Relaxed structures from a DFT study of rutile TiO2 with 1 Si for Ti in 8 formula units; (110) film at +2% biaxial strain

They can include metastable forms, forms that only their symmetry keeps from distorting, and reference structures, such as a clean host or a free molecule. Many lattices were held, and may come from another functional. Learned potentials proposed many of the starting structures, and made any amorphous part.

A crystal, started in the rutile structure (Ti7SiO16), relaxed in PBEsol while clamped as a (110) film:
{"group": "C2", "cell": {"a": 13.468, "b": 6.545, "c": 6.377, "beta": 118.05}, "sites": [["O", "2a", 0, 0.1784, 0], ["O", "2a", 0, 0.5725, 0], ["O", "2b", 0, 0.0655, 0.5], ["O", "2b", 0, 0.6745, 0.5], ["O", "4c", 0.1113, 0.3787, 0.4246], ["O", "4c", 0.1119, 0.3789, 0.7961], ["O", "4c", 0.1267, 0.8734, 0.9308], ["O", "4c", 0.1287, 0.8734, 0.3207], ["O", "4c", 0.2469, 0.1799, 0.2453], ["O", "4c", 0.2498, 0.5703, 0.2479], ["Si", "2b", 0, 0.408, 0.5], ["Ti", "2a", 0, 0.854, 0], ["Ti", "4c", 0.1238, 0.3607, 0.1375], ["Ti", "4c", 0.1239, 0.8858, 0.6135], ["Ti", "4c", 0.2473, 0.3707, 0.7674]]}

A crystal, started in the rutile structure (16 O, 1 Si and 7 Ti atoms), relaxed in PBEsol while clamped as a (110) film:
24
Lattice="4.5089 4.5057 0.0138 4.628 -4.628 0 -4.5735 0.0561 -5.9499" pbc="T T T"
O 1.427 -3.204 -5.928
O 3.175 -1.455 -5.897
O 0.9 -0.921 -4.469
O -0.908 0.881 -4.496
Ti 2.276 2.394 -4.489
Ti 2.255 -2.438 -4.433
O 3.668 0.842 -4.422
O 0.85 3.67 -4.447
Ti 0.13 -0.055 -2.991
Ti 4.435 -0.05 -2.975
O 1.377 1.39 -3.01
O 3.127 3.14 -2.983
O 1.503 -3.169 -2.823
O 3.174 -1.494 -2.812
O 3.694 -3.699 -1.474
Si 2.457 -2.455 -1.489
O 5.485 -0.981 -1.475
O 0.886 -0.89 -1.485
O 3.662 0.846 -1.484
Ti 2.159 2.333 -1.488
O 3.159 -1.496 -0.157
O 5.996 1.336 -0.153
Ti 4.582 0.043 -0.035
Ti 4.467 4.45 -0.033

A crystal, started in the rutile structure (Ti7SiO16), relaxed in r2SCAN+rVV10 while clamped as a (110) film:
{"group": "C2", "cell": {"a": 13.493, "b": 6.536, "c": 6.359, "beta": 117.96}, "sites": [["O", "2a", 0, 0.1773, 0], ["O", "2a", 0, 0.5724, 0], ["O", "2b", 0, 0.0645, 0.5], ["O", "2b", 0, 0.6736, 0.5], ["O", "4c", 0.1108, 0.3786, 0.4245], ["O", "4c", 0.1114, 0.3788, 0.7959], ["O", "4c", 0.1273, 0.8727, 0.9316], ["O", "4c", 0.1285, 0.8729, 0.3213], ["O", "4c", 0.2465, 0.1792, 0.2454], ["O", "4c", 0.2497, 0.5701, 0.2484], ["Si", "2b", 0, 0.4095, 0.5], ["Ti", "2a", 0, 0.8558, 0], ["Ti", "4c", 0.1235, 0.3617, 0.1343], ["Ti", "4c", 0.1238, 0.8859, 0.6158], ["Ti", "4c", 0.2468, 0.3718, 0.7625]]}

A crystal, started in the rutile structure (16 O, 1 Si and 7 Ti atoms), relaxed in LDA while clamped as a (110) film:
24
Lattice="4.4608 4.4579 0.0044 4.5925 -4.5925 0 -4.5292 0.0647 -5.9071" pbc="T T T"
O 3.166 -1.449 -5.858
O -3.16 1.408 -5.881
Ti 2.198 2.345 -4.464
Ti 2.311 -2.42 -4.4
O 0.905 -0.918 -4.448
O 3.63 0.834 -4.414
O -0.889 0.869 -4.446
O 0.834 3.636 -4.406
Ti 0.13 -0.091 -2.995
Ti 4.433 -0.041 -2.98
O 1.362 1.367 -2.983
O 3.099 3.104 -2.968
O 1.476 -3.143 -2.807
O 3.143 -1.473 -2.805
Si 2.361 -2.361 -1.476
O 5.44 -0.981 -1.465
O 0.915 -0.92 -1.473
O 3.624 0.837 -1.477
Ti 2.176 2.286 -1.478
O 3.646 -3.651 -1.448
Ti 4.529 -4.577 -0.074
O 3.129 -1.463 -0.147
Ti 4.535 -0.022 -0.061
O 5.923 1.327 -0.142
